Relaxed structures from a DFT study of these cases:
- methoxo(methyl)bis(methylcyclopentadienyl)hafnium adsorbed on a full inhibitor layer of butanethiol (bound by BuSH → C4H9S* + ½ H2; 6.1 per nm²) on bare Cu(111)
- the reaction [C4H9S]* + Hf(MeCp)2Me(OMe) → Me* + [C4H9S]Hf(MeCp)2(OMe)* (Hf(MeCp)2Me(OMe) = methoxo(methyl)bis(methylcyclopentadienyl)hafnium) at a full inhibitor layer of butanethiol (bound by BuSH → C4H9S* + ½ H2; 6.1 per nm²) on bare Cu(111)
- the reaction Hf(MeCp)2Me(OMe) → Hf(MeCp)2(OMe)* + Me* (Hf(MeCp)2Me(OMe) = methoxo(methyl)bis(methylcyclopentadienyl)hafnium) at a full inhibitor layer of butanethiol (bound by BuSH → C4H9S* + ½ H2; 6.1 per nm²) on bare Cu(111)
- methoxo(methyl)bis(methylcyclopentadienyl)hafnium adsorbed on a full inhibitor layer of butanethiol (bound by BuSH → C4H9S* + ½ H2; 6.1 per nm²), less one molecule per cell, on bare Cu(111)
- the reaction Hf(MeCp)2Me(OMe) → Hf(MeCp)2(OMe)* + Me* (Hf(MeCp)2Me(OMe) = methoxo(methyl)bis(methylcyclopentadienyl)hafnium) at a full inhibitor layer of butanethiol (bound by BuSH → C4H9S* + ½ H2; 6.1 per nm²), less one molecule per cell, on bare Cu(111)
- the reaction [C4H9S]* + Hf(MeCp)2Me(OMe) → Me* + [C4H9S]Hf(MeCp)2(OMe) (Hf(MeCp)2Me(OMe) = methoxo(methyl)bis(methylcyclopentadienyl)hafnium) at a full inhibitor layer of butanethiol (bound by BuSH → C4H9S* + ½ H2; 6.1 per nm²), less one molecule per cell, on bare Cu(111)

They can include metastable forms and reference structures, such as a clean host or a free molecule. Learned potentials proposed many of the starting structures, and made any amorphous part.

A slab (C50Cu108H101HfOS9), relaxed in r2SCAN+rVV10 with the first 54 atoms held:
270
Lattice="13.0813 0 0 -6.5407 11.3288 0 0 0 35" pbc="T T F"
Cu 2.907 0 6
Cu 7.267 0 6
Cu 11.628 0 6
Cu 0.727 1.259 6
Cu 5.087 1.259 6
Cu 9.448 1.259 6
Cu -1.454 2.518 6
Cu 2.907 2.518 6
Cu 7.267 2.518 6
Cu 0.727 3.776 6
Cu 5.087 3.776 6
Cu 9.448 3.776 6
Cu -1.454 5.035 6
Cu 2.907 5.035 6
Cu 7.267 5.035 6
Cu -3.634 6.294 6
Cu 0.727 6.294 6
Cu 5.087 6.294 6
Cu -1.454 7.553 6
Cu 2.907 7.553 6
Cu 7.267 7.553 6
Cu -3.634 8.811 6
Cu 0.727 8.811 6
Cu 5.087 8.811 6
Cu -5.814 10.07 6
Cu -1.453 10.07 6
Cu 2.907 10.07 6
Cu 1.454 0 8.055
Cu 5.814 0 8.055
Cu 10.174 0 8.055
Cu -0.727 1.259 8.055
Cu 3.634 1.259 8.055
Cu 7.994 1.259 8.055
Cu 1.454 2.518 8.055
Cu 5.814 2.518 8.055
Cu 10.174 2.518 8.055
Cu -0.727 3.776 8.055
Cu 3.634 3.776 8.055
Cu 7.994 3.776 8.055
Cu -2.907 5.035 8.055
Cu 1.454 5.035 8.055
Cu 5.814 5.035 8.055
Cu -0.727 6.294 8.055
Cu 3.634 6.294 8.055
Cu 7.994 6.294 8.055
Cu -2.907 7.553 8.055
Cu 1.454 7.553 8.055
Cu 5.814 7.553 8.055
Cu -5.087 8.811 8.055
Cu -0.727 8.811 8.055
Cu 3.634 8.811 8.055
Cu -2.907 10.07 8.055
Cu 1.454 10.07 8.055
Cu 5.814 10.07 8.055
Cu 6.514 1.244 10.135
Cu 10.891 1.254 10.133
Cu 0.005 2.528 10.094
Cu 4.325 2.522 10.124
Cu 8.713 2.513 10.088
Cu 2.153 3.758 10.097
Cu 6.536 3.75 10.092
Cu 10.907 3.756 10.088
Cu -0.015 5.001 10.136
Cu 4.366 5.028 10.099
Cu 8.708 5.025 10.125
Cu -2.174 6.285 10.095
Cu 2.169 6.291 10.086
Cu 6.548 6.3 10.086
Cu 0.011 7.501 10.115
Cu 4.359 7.537 10.088
Cu 8.728 7.533 10.095
Cu -2.185 8.793 10.137
Cu 2.166 8.804 10.128
Cu 6.531 8.807 10.134
Cu -4.359 10.072 10.091
Cu -0.001 10.057 10.099
Cu 4.361 10.077 10.096
Cu -2.182 11.304 10.092
Cu 2.177 11.312 10.095
Cu 6.543 11.322 10.096
Cu 2.167 1.267 10.152
Cu 9.447 1.247 12.143
Cu 0.713 1.286 12.129
Cu 5.076 1.261 12.143
Cu 7.277 2.548 12.143
Cu -1.426 2.582 12.111
Cu 5.099 3.714 12.141
Cu 9.457 3.717 12.129
Cu -1.456 5.025 12.134
Cu 7.278 5.026 12.136
Cu 2.972 5.052 12.06
Cu -3.625 6.343 12.145
Cu 5.115 6.346 12.126
Cu 2.903 7.489 12.132
Cu 7.281 7.506 12.146
Cu -3.621 8.814 12.146
Cu 0.733 8.756 12.15
Cu 5.091 8.812 12.143
Cu -5.808 10.121 12.143
Cu -1.453 10.109 12.15
Cu 2.909 10.104 12.141
Cu -3.641 11.302 12.141
Cu 0.726 11.255 12.148
Cu 2.801 2.656 12.237
Cu 0.751 6.19 12.198
Cu -1.42 7.474 12.151
Cu 5.089 11.282 12.155
S 1.471 4.486 13.625
S 3.614 1.243 13.904
S 7.933 1.234 13.915
S 12.306 1.288 13.88
S 5.738 5.024 13.897
S 10.112 5.016 13.899
S -0.786 8.788 13.916
S 3.553 8.787 13.903
S 7.941 8.812 13.914
H 2.874 5.934 14.975
C 2.427 4.949 15.137
H 0.926 0.224 15.207
H 9.719 0.323 15.249
H 1.068 1.988 15.247
H 7.517 4.076 15.213
H -1.159 4.16 15.235
H 3.245 4.224 15.182
H 7.559 5.846 15.235
H -1.195 5.934 15.232
H 5.35 7.905 15.242
H 5.354 9.676 15.231
H 5.339 0.332 15.307
C 0.366 1.155 15.33
H 5.388 2.101 15.277
H 9.727 2.093 15.269
C -1.807 5.034 15.337
C 6.905 4.974 15.329
H -3.339 7.93 15.25
H 0.999 7.907 15.281
C 4.719 8.793 15.34
H -3.382 9.7 15.296
H 0.996 9.674 15.271
C 4.728 1.236 15.382
C 9.089 1.21 15.36
C -3.995 8.797 15.37
C 0.361 8.79 15.37
C 1.607 4.914 16.416
H 0.864 5.719 16.406
H 1.041 3.976 16.47
H 11.951 0.352 16.643
C -0.424 1.19 16.623
H 5.445 4.119 16.648
H 9.828 4.141 16.647
C -2.6 5.022 16.631
C 6.123 4.98 16.627
H 3.258 7.933 16.649
C 3.929 8.799 16.635
H 7.644 0.323 16.68
H 3.236 0.425 16.697
C 8.3 1.202 16.657
C 3.917 1.284 16.662
H -1.037 2.1 16.652
H 7.635 2.072 16.681
H 3.277 2.175 16.652
H -3.269 5.891 16.653
H 5.48 5.868 16.66
H 7.667 7.84 16.665
H -1.114 7.929 16.67
C -4.795 8.745 16.658
C -0.44 8.794 16.658
H -5.496 9.588 16.683
H -1.088 9.678 16.681
H 3.279 9.682 16.662
H 3.085 5.961 17.587
H 3.224 4.223 17.654
C 2.493 5.04 17.655
H 1.098 0.242 17.816
H 1.167 1.987 17.832
H 7.646 4.051 17.837
H -1.043 4.159 17.84
H 7.721 5.796 17.816
H -1.062 5.906 17.846
H 5.488 7.91 17.823
H 9.863 0.339 17.861
H 5.427 0.402 17.921
C 0.471 1.14 17.857
C 9.197 1.208 17.891
C 4.793 1.297 17.912
H 5.483 2.147 17.861
H 9.854 2.084 17.857
C -1.714 5.025 17.872
C 7.023 4.953 17.858
H -3.212 7.933 17.87
H 1.087 7.885 17.871
C -3.913 8.774 17.902
C 0.442 8.772 17.902
C 4.82 8.777 17.872
H 1.12 9.633 17.881
H -3.292 9.678 17.884
H 5.472 9.656 17.871
C 1.712 5.023 18.962
H 1.012 5.861 19.023
H 1.13 4.103 19.071
H 12.098 0.298 19.233
C -0.315 1.161 19.159
C 8.408 1.206 19.195
C 3.983 1.368 19.201
H -0.936 2.059 19.232
H 3.361 2.269 19.227
H 9.935 4.127 19.235
H 5.531 4.169 19.23
C -2.509 5.013 19.171
C 6.226 5.011 19.152
H -3.158 5.89 19.245
H 5.632 5.927 19.195
H 3.36 7.855 19.179
C -4.714 8.727 19.197
C 4.015 8.732 19.165
C -0.366 8.783 19.193
H -1.011 9.665 19.245
H 7.77 0.32 19.269
H 3.311 0.51 19.295
H 7.758 2.082 19.264
H 7.756 7.821 19.251
H -1.014 7.903 19.261
H -5.391 9.583 19.273
H 3.376 9.615 19.266
H 2.377 5.088 19.828
H 0.346 1.152 20.027
H -1.849 5.01 20.042
H 6.869 4.994 20.035
H 4.666 8.686 20.042
H 9.073 1.214 20.062
H 4.633 1.382 20.08
H -4.06 8.74 20.071
H 0.276 8.788 20.076
H 4.034 6.329 20.864
H 2.362 7.991 21.35
H -0.372 3.305 21.403
H 3.861 3.691 21.445
H 0.362 6.196 21.542
C 4.312 5.863 21.795
Cu 1.941 3.855 22.207
C 3.994 4.503 22.176
C 1.825 7.729 22.247
H 0.286 1.949 22.342
C 0.218 3.041 22.287
C 0.786 6.775 22.348
C 4.975 6.487 22.864
H 5.321 7.51 22.892
H -0.318 3.392 23.174
C 4.612 4.295 23.476
C 2.061 8.267 23.544
Hf 2.691 5.911 23.677
C 0.346 6.767 23.702
H 5.297 2.3 23.824
H 2.767 9.047 23.792
C 5.165 5.513 23.889
H -0.423 6.125 24.109
H 3.596 2.558 24.214
C 4.587 3.018 24.244
C 1.108 7.697 24.436
H 5.635 5.691 24.846
H 4.849 3.186 25.288
O 2.432 5.099 25.415
C 0.966 8.02 25.887
H 0.521 9.01 26.017
H 0.61 4.859 26.356
H 0.324 7.299 26.391
H 1.932 8.026 26.396
C 1.683 4.689 26.512
H 1.831 3.619 26.694
H 1.988 5.232 27.414

A slab (C50Cu108H101HfOS9), relaxed in r2SCAN+rVV10 with the first 54 atoms held:
270
Lattice="13.0813 0 0 -6.5407 11.3288 0 0 0 35" pbc="T T F"
Cu 2.907 0 6
Cu 7.267 0 6
Cu 11.628 0 6
Cu 0.727 1.259 6
Cu 5.087 1.259 6
Cu 9.448 1.259 6
Cu -1.454 2.518 6
Cu 2.907 2.518 6
Cu 7.267 2.518 6
Cu 0.727 3.776 6
Cu 5.087 3.776 6
Cu 9.448 3.776 6
Cu -1.454 5.035 6
Cu 2.907 5.035 6
Cu 7.267 5.035 6
Cu -3.634 6.294 6
Cu 0.727 6.294 6
Cu 5.087 6.294 6
Cu -1.454 7.553 6
Cu 2.907 7.553 6
Cu 7.267 7.553 6
Cu -3.634 8.811 6
Cu 0.727 8.811 6
Cu 5.087 8.811 6
Cu -5.814 10.07 6
Cu -1.453 10.07 6
Cu 2.907 10.07 6
Cu 1.454 0 8.055
Cu 5.814 0 8.055
Cu 10.174 0 8.055
Cu -0.727 1.259 8.055
Cu 3.634 1.259 8.055
Cu 7.994 1.259 8.055
Cu 1.454 2.518 8.055
Cu 5.814 2.518 8.055
Cu 10.174 2.518 8.055
Cu -0.727 3.776 8.055
Cu 3.634 3.776 8.055
Cu 7.994 3.776 8.055
Cu -2.907 5.035 8.055
Cu 1.454 5.035 8.055
Cu 5.814 5.035 8.055
Cu -0.727 6.294 8.055
Cu 3.634 6.294 8.055
Cu 7.994 6.294 8.055
Cu -2.907 7.553 8.055
Cu 1.454 7.553 8.055
Cu 5.814 7.553 8.055
Cu -5.087 8.811 8.055
Cu -0.727 8.811 8.055
Cu 3.634 8.811 8.055
Cu -2.907 10.07 8.055
Cu 1.454 10.07 8.055
Cu 5.814 10.07 8.055
Cu 6.517 1.248 10.135
Cu 2.168 1.263 10.136
Cu 10.893 1.253 10.135
Cu 0.004 2.527 10.097
Cu 4.343 2.534 10.121
Cu 8.716 2.514 10.085
Cu 2.152 3.755 10.107
Cu 6.527 3.752 10.097
Cu 10.91 3.758 10.098
Cu -0.02 5.001 10.115
Cu 4.339 5.026 10.123
Cu 8.715 5.025 10.109
Cu -2.173 6.282 10.103
Cu 2.174 6.288 10.087
Cu 6.533 6.302 10.097
Cu 0.003 7.522 10.093
Cu 4.365 7.523 10.101
Cu 8.728 7.528 10.097
Cu -2.191 8.804 10.131
Cu 2.17 8.801 10.126
Cu 6.535 8.807 10.13
Cu -4.359 10.071 10.088
Cu -0.002 10.067 10.098
Cu 4.365 10.072 10.096
Cu -2.177 11.312 10.096
Cu 2.179 11.312 10.094
Cu 6.543 11.323 10.099
Cu 0.734 1.292 12.127
Cu 9.446 1.253 12.139
Cu -1.428 2.573 12.119
Cu 7.274 2.575 12.142
Cu 9.463 3.725 12.13
Cu 2.898 5.026 12.113
Cu 7.285 5.028 12.094
Cu 0.71 6.268 12.119
Cu -1.448 7.502 12.129
Cu 2.908 7.484 12.131
Cu -3.632 8.806 12.141
Cu 0.735 8.78 12.139
Cu 5.099 8.789 12.137
Cu -5.806 10.119 12.136
Cu 2.912 10.11 12.135
Cu -3.632 11.287 12.131
Cu 0.729 11.27 12.143
Cu 5.083 1.278 12.152
Cu 2.873 2.609 12.175
Cu 5.117 3.766 12.189
Cu -1.438 5.028 12.165
Cu -3.623 6.326 12.162
Cu 5.12 6.295 12.186
Cu 7.277 7.487 12.152
Cu -1.454 10.116 12.161
Cu 5.091 11.273 12.158
S 1.233 4.668 13.605
S 3.538 1.233 13.897
S 7.907 1.27 13.901
S 12.343 1.273 13.873
S 10.087 4.999 13.934
S -0.75 8.825 13.912
S 3.564 8.803 13.89
S 7.917 8.797 13.905
S 5.164 5.033 14.071
H 2.545 6.207 14.926
H 7.243 4.182 15.004
H 7.19 5.952 15.046
H 5.399 0.431 15.19
H 9.742 2.133 15.201
H -1.066 4.254 15.193
C 6.608 5.044 15.23
C 1.71 5.54 15.154
H -1.255 6.024 15.23
H -3.41 7.786 15.207
H 5.302 7.852 15.243
H -3.307 9.554 15.235
H 5.409 9.621 15.208
H 0.827 10.065 15.233
H 0.891 0.183 15.265
H 9.672 0.363 15.259
C 9.076 1.276 15.335
H 1.058 1.945 15.313
H 5.217 2.189 15.312
C -1.781 5.07 15.332
H 1.177 8.338 15.277
C -3.989 8.705 15.332
C 4.726 8.777 15.331
C 0.341 1.123 15.37
C 4.679 1.237 15.353
C 0.379 9.076 15.358
H 0.852 6.149 15.454
H 2.93 3.957 15.904
C 2.084 4.563 16.249
H 1.249 3.876 16.437
H 3.363 0.118 16.632
H 11.86 0.344 16.619
C -0.499 1.169 16.632
C 8.285 1.349 16.628
H -1.094 2.09 16.638
H 7.683 2.265 16.634
C -2.537 4.974 16.64
C 6.062 4.996 16.649
H 7.598 7.901 16.644
H 3.217 8.024 16.647
C -4.763 8.728 16.636
C 3.943 8.842 16.627
H 7.569 0.522 16.658
C 3.917 1.064 16.653
H 9.998 4.024 16.669
H -3.304 5.756 16.662
H -0.948 7.997 16.658
C -0.396 8.945 16.654
H -5.361 9.645 16.687
H -1.154 9.733 16.708
H 3.355 9.767 16.656
H 3.165 1.853 16.752
H 5.468 4.082 16.77
H 5.359 5.827 16.783
H 3.257 5.995 17.336
C 2.454 5.279 17.543
H 7.84 4.241 17.61
H 7.71 5.981 17.621
H 5.62 0.319 17.736
C 7.127 5.061 17.738
H 9.896 2.119 17.832
H -1.097 6.039 17.841
H -3.249 7.728 17.797
H 5.448 7.851 17.805
H 1.229 8.177 17.827
H -3.145 9.469 17.84
H 1.122 9.919 17.833
H 0.974 0.206 17.884
H 9.762 0.379 17.853
C 0.338 1.099 17.907
C 4.85 1.088 17.861
C 9.169 1.3 17.869
H 1.027 1.95 17.934
H 5.393 2.041 17.881
H -0.913 4.297 17.9
C -1.663 5.1 17.884
H 1.593 5.868 17.887
C -3.857 8.639 17.859
C 4.836 8.759 17.861
C 0.516 9.007 17.876
H 5.544 9.594 17.86
H 3.741 3.71 18.284
C 2.903 4.318 18.631
H 2.097 3.634 18.913
C 6.528 5.01 19.138
H -3.271 5.84 19.134
H 11.897 0.22 19.188
H 7.661 0.553 19.242
C 4.127 0.875 19.181
C -0.518 1.087 19.168
C 8.375 1.377 19.166
H 11.932 1.981 19.223
H 7.807 2.309 19.225
C -2.503 5.062 19.156
H 7.755 7.814 19.232
H 3.348 7.904 19.184
C -4.631 8.657 19.171
C 4.037 8.755 19.158
C -0.244 8.955 19.194
H -2.939 11.245 19.199
H 5.984 4.074 19.299
H 10.062 4.102 19.256
H 5.818 5.828 19.295
H -0.815 8.028 19.29
H -5.22 9.574 19.268
H 3.433 9.662 19.255
H -0.946 9.788 19.28
H 3.38 1.65 19.366
H 3.228 4.835 19.537
H 7.299 5.085 19.908
H 4.821 0.884 20.025
H 9.033 1.331 20.037
H -1.897 5.215 20.05
H -3.962 8.602 20.032
H 4.69 8.69 20.032
H 0.442 9.01 20.042
H 0.099 1.055 20.071
H 1.368 6.056 20.199
H 0.245 3.604 20.376
C 0.703 5.714 20.976
C 0.293 4.342 21.186
H 3.53 6.538 21.186
H 2.152 0.277 21.374
H 4.321 4.001 21.649
Cu 1.661 2.728 21.659
C 0.127 6.511 21.983
C 2.418 1.038 22.117
H 10.953 2.823 22.056
H 0.252 7.576 22.106
H 3.508 1.089 22.174
C 3.611 6.062 22.151
C -0.671 4.37 22.275
C 4.011 4.722 22.392
C -1.414 3.189 22.8
C -0.725 5.678 22.766
H -0.737 2.364 23.039
H 2.036 0.711 23.09
Hf 1.653 4.918 23.127
C 3.329 6.672 23.401
H -1.297 5.996 23.626
H 3.035 7.698 23.56
H -1.963 3.448 23.705
C 4.04 4.514 23.801
H 3.719 2.433 24.231
H 5.409 2.918 24.198
C 3.623 5.714 24.411
C 4.407 3.241 24.491
O 1.066 4.092 24.776
H 3.502 5.862 25.475
H 4.396 3.365 25.573
H 1.362 2.494 26.02
C 1.257 3.585 26.056
H 2.159 3.997 26.526
H 0.4 3.822 26.697

A slab (C50Cu108H101HfOS9, net moment 1 μB), relaxed in r2SCAN+rVV10 with the first 54 atoms held:
270
Lattice="13.0813 0 0 -6.5407 11.3288 0 0 0 35" pbc="T T F"
Cu 2.907 0 6
Cu 7.267 0 6
Cu 11.628 0 6
Cu 0.727 1.259 6
Cu 5.087 1.259 6
Cu 9.448 1.259 6
Cu -1.454 2.518 6
Cu 2.907 2.518 6
Cu 7.267 2.518 6
Cu 0.727 3.776 6
Cu 5.087 3.776 6
Cu 9.448 3.776 6
Cu -1.454 5.035 6
Cu 2.907 5.035 6
Cu 7.267 5.035 6
Cu -3.634 6.294 6
Cu 0.727 6.294 6
Cu 5.087 6.294 6
Cu -1.454 7.553 6
Cu 2.907 7.553 6
Cu 7.267 7.553 6
Cu -3.634 8.811 6
Cu 0.727 8.811 6
Cu 5.087 8.811 6
Cu -5.814 10.07 6
Cu -1.453 10.07 6
Cu 2.907 10.07 6
Cu 1.454 0 8.055
Cu 5.814 0 8.055
Cu 10.174 0 8.055
Cu -0.727 1.259 8.055
Cu 3.634 1.259 8.055
Cu 7.994 1.259 8.055
Cu 1.454 2.518 8.055
Cu 5.814 2.518 8.055
Cu 10.174 2.518 8.055
Cu -0.727 3.776 8.055
Cu 3.634 3.776 8.055
Cu 7.994 3.776 8.055
Cu -2.907 5.035 8.055
Cu 1.454 5.035 8.055
Cu 5.814 5.035 8.055
Cu -0.727 6.294 8.055
Cu 3.634 6.294 8.055
Cu 7.994 6.294 8.055
Cu -2.907 7.553 8.055
Cu 1.454 7.553 8.055
Cu 5.814 7.553 8.055
Cu -5.087 8.811 8.055
Cu -0.727 8.811 8.055
Cu 3.634 8.811 8.055
Cu -2.907 10.07 8.055
Cu 1.454 10.07 8.055
Cu 5.814 10.07 8.055
Cu 6.517 1.248 10.136
Cu 2.168 1.262 10.136
Cu 10.894 1.253 10.134
Cu 0.004 2.527 10.097
Cu 4.343 2.533 10.121
Cu 8.715 2.515 10.086
Cu 2.151 3.755 10.106
Cu 6.527 3.751 10.099
Cu 10.909 3.759 10.1
Cu -0.021 5.001 10.116
Cu 4.338 5.025 10.124
Cu 8.714 5.025 10.108
Cu -2.174 6.282 10.103
Cu 2.175 6.288 10.087
Cu 6.532 6.302 10.097
Cu 0.003 7.521 10.091
Cu 4.365 7.523 10.101
Cu 8.727 7.529 10.095
Cu -2.19 8.804 10.131
Cu 2.17 8.801 10.124
Cu 6.533 8.807 10.131
Cu -4.36 10.071 10.089
Cu -0.002 10.067 10.098
Cu 4.366 10.073 10.095
Cu -6.538 11.321 10.099
Cu -2.177 11.311 10.098
Cu 2.179 11.313 10.092
Cu 0.734 1.29 12.126
Cu 9.449 1.254 12.137
Cu -1.426 2.575 12.118
Cu 7.274 2.572 12.148
Cu 9.462 3.725 12.132
Cu 2.893 5.025 12.115
Cu 7.284 5.027 12.092
Cu 0.708 6.269 12.118
Cu -1.448 7.503 12.128
Cu 2.909 7.485 12.132
Cu -3.631 8.807 12.139
Cu 0.737 8.779 12.136
Cu 5.096 8.789 12.139
Cu -5.806 10.117 12.138
Cu 2.913 10.112 12.13
Cu -3.632 11.286 12.131
Cu 0.729 11.27 12.141
Cu 5.083 1.277 12.153
Cu 2.871 2.608 12.171
Cu 5.117 3.764 12.19
Cu -1.441 5.03 12.17
Cu -3.624 6.329 12.157
Cu 5.118 6.293 12.186
Cu 7.274 7.486 12.153
Cu -1.453 10.113 12.165
Cu 5.093 11.272 12.157
S 1.222 4.667 13.604
S 3.535 1.236 13.896
S 7.923 1.261 13.903
S 12.341 1.273 13.873
S 10.071 5.007 13.934
S -0.737 8.822 13.914
S 3.551 8.811 13.891
S 7.926 8.793 13.906
S 5.141 5.032 14.071
H 2.529 6.206 14.928
H 7.212 4.177 15.017
H 7.167 5.948 15.052
H 5.4 0.434 15.186
H 9.754 2.13 15.203
H -1.095 4.246 15.202
C 6.58 5.043 15.236
C 1.689 5.545 15.152
H -1.273 6.016 15.245
H -3.401 7.784 15.209
H 5.302 7.856 15.228
H -3.299 9.553 15.235
H 5.408 9.625 15.197
H 0.822 10.08 15.24
H 0.893 0.181 15.257
H 9.683 0.361 15.271
C 4.68 1.24 15.349
C 9.087 1.276 15.341
H 1.061 1.942 15.307
H 5.218 2.192 15.308
C -1.805 5.065 15.339
H 1.185 8.355 15.291
C -3.98 8.704 15.333
C 4.726 8.781 15.322
C 0.344 1.121 15.365
H 0.832 6.161 15.441
C 0.381 9.087 15.365
H 2.894 3.96 15.923
C 2.049 4.573 16.258
H 1.209 3.892 16.443
H 3.366 0.12 16.629
H 11.87 0.339 16.621
C 3.919 1.068 16.65
C -0.49 1.164 16.631
C 8.295 1.356 16.632
H -1.085 2.085 16.642
H 7.696 2.275 16.634
C -2.572 4.969 16.641
H 7.603 7.903 16.642
H 3.228 8.021 16.645
C -4.756 8.727 16.636
C 3.951 8.842 16.623
H 7.575 0.532 16.666
H 3.164 1.855 16.745
H 9.95 4.026 16.659
C 6.026 5.002 16.653
H 9.752 5.761 16.663
H -0.941 8 16.665
C -0.397 8.953 16.659
H -5.351 9.647 16.687
H -1.162 9.735 16.709
H 3.359 9.764 16.656
H 5.427 4.091 16.774
H 5.326 5.837 16.78
H 3.219 6.008 17.341
C 2.413 5.297 17.549
H 7.795 4.243 17.625
H 7.673 5.983 17.628
H 5.621 0.33 17.74
C 7.086 5.067 17.747
H 9.911 2.122 17.832
H -3.25 7.721 17.802
H 5.465 7.856 17.794
H 1.24 8.211 17.832
H -3.136 9.462 17.844
H 1.098 9.951 17.847
H 0.992 0.201 17.871
H 9.765 0.383 17.864
C 0.356 1.093 17.901
C 4.847 1.096 17.861
C 9.178 1.309 17.874
H 1.046 1.943 17.921
H 5.385 2.052 17.882
H -0.965 4.262 17.904
C -1.705 5.074 17.892
H 1.552 5.892 17.882
H -1.128 6.007 17.86
C -3.853 8.635 17.862
C 4.849 8.76 17.853
C 0.51 9.027 17.883
H 5.554 9.6 17.852
H 3.691 3.732 18.314
C 2.852 4.345 18.649
H 2.043 3.664 18.931
C 6.481 5.024 19.145
H -3.311 5.822 19.141
H 11.929 0.213 19.195
C 4.119 0.881 19.178
C -0.488 1.081 19.169
C 8.384 1.4 19.171
H -1.12 1.973 19.23
H 7.814 2.332 19.219
H 10.001 4.08 19.247
C -2.552 5.034 19.159
H 7.75 7.822 19.231
H 3.371 7.894 19.177
C -4.629 8.658 19.172
C 4.054 8.75 19.152
C -0.252 8.953 19.199
H -2.94 11.247 19.195
H 7.67 0.576 19.257
H 5.934 4.092 19.309
H 5.774 5.847 19.295
H -0.81 8.016 19.284
H -5.21 9.581 19.27
H 3.444 9.653 19.251
H -0.967 9.773 19.291
H 3.365 1.651 19.357
H 3.171 4.871 19.552
H 7.25 5.1 19.918
H 4.808 0.897 20.025
H 9.042 1.364 20.043
H -3.961 8.596 20.034
H 4.708 8.688 20.025
H 0.139 1.049 20.066
H -1.949 5.172 20.057
H 0.431 9.01 20.051
H 1.265 6.044 20.198
H 0.266 3.548 20.429
C 0.593 5.699 20.967
C 0.233 4.321 21.206
H 3.362 6.693 21.252
H 2.199 0.324 21.438
Cu 1.651 2.766 21.734
H 4.219 4.176 21.692
C -0.044 6.496 21.932
H 0.034 7.568 22.029
H 10.835 2.817 22.098
C 2.464 1.096 22.169
H 3.555 1.176 22.193
C 3.461 6.213 22.213
C -0.751 4.33 22.271
C 3.896 4.883 22.442
C -0.876 5.647 22.721
C -1.468 3.135 22.799
H -0.789 2.292 22.943
H 2.126 0.758 23.155
Hf 1.527 5.009 23.178
C 3.164 6.804 23.467
H -1.485 5.963 23.556
H 2.835 7.818 23.635
H 11.14 3.357 23.756
C 3.929 4.662 23.849
H 3.723 2.554 24.209
H 5.376 3.15 24.286
C 4.34 3.397 24.528
C 3.48 5.845 24.47
O 0.938 4.189 24.826
H 3.354 5.98 25.535
H 4.261 3.491 25.611
H 1.325 2.586 26.04
C 1.128 3.663 26.099
H 1.977 4.135 26.609
H 0.235 3.813 26.715
